Relaxed crystal structures

CsCaHCl2 (P4/mmm), relaxed in r2SCAN+rVV10:
{"group": "P4/mmm", "cell": {"a": 5.489, "c": 4.454}, "sites": [["Cs", "1d", 0.5, 0.5, 0.5], ["Ca", "1a", 0, 0, 0], ["H", "1b", 0, 0, 0.5], ["Cl", "2f", 0, 0.5, 0]]}

CsRbLi2Cl4 (P4mm), relaxed in r2SCAN+rVV10:
{"group": "P4mm", "cell": {"a": 4.8, "c": 9.21}, "sites": [["Cs", "1a", 0, 0, 0.692], ["Rb", "1b", 0.5, 0.5, 0.296], ["Li", "1a", 0, 0, 0.0762], ["Li", "1b", 0.5, 0.5, 0.9109], ["Cl", "2c", 0.5, 0, -0.0036], ["Cl", "1a", 0, 0, 0.3262], ["Cl", "1b", 0.5, 0.5, 0.6554]]}

CsLi2Cl3 (I4/mmm), relaxed in r2SCAN+rVV10:
{"group": "I4/mmm", "cell": {"a": 4.853, "c": 11.974}, "sites": [["Cs", "2a", 0, 0, 0], ["Li", "4e", 0, 0, 0.3052], ["Cl", "2b", 0, 0, 0.5], ["Cl", "4d", 0, 0.5, 0.25]]}

CsLi2BrCl2 (Immm), relaxed in r2SCAN+rVV10:
{"group": "Immm", "cell": {"a": 4.434, "b": 5.41, "c": 12.703}, "sites": [["Cs", "2a", 0, 0, 0], ["Li", "4i", 0, 0, 0.3008], ["Br", "2c", 0.5, 0.5, 0], ["Cl", "4j", 0.5, 0, 0.2241]]}

CsNaLiCl3 (Imm2), relaxed in r2SCAN:
{"group": "Imm2", "cell": {"a": 4.5, "b": 5.445, "c": 13.307}, "sites": [["Cs", "2a", 0, 0, 0.99], ["Li", "2a", 0, 0, 0.6788], ["Na", "2a", 0, 0, 0.2986], ["Cl", "2a", 0, 0, 0.4995], ["Cl", "2b", 0, 0.5, 0.2676], ["Cl", "2b", 0, 0.5, 0.693]]}

CsLi4Cl5 (Cmmm), relaxed in r2SCAN:
{"group": "Cmmm", "cell": {"a": 5.247, "b": 19.095, "c": 4.465}, "sites": [["Cs", "2a", 0, 0, 0], ["Li", "4j", 0, 0.3723, 0.5], ["Li", "4i", 0, 0.1962, 0], ["Cl", "2c", 0.5, 0, 0.5], ["Cl", "4j", 0, 0.1443, 0.5], ["Cl", "4i", 0, 0.3205, 0]]}

CsRbCl2 (Fm-3m), relaxed in r2SCAN:
{"group": "Fm-3m", "cell": {"a": 8.093}, "sites": [["Cs", "4a", 0, 0, 0], ["Rb", "4b", 0.5, 0.5, 0.5], ["Cl", "8c", 0.25, 0.25, 0.25]]}
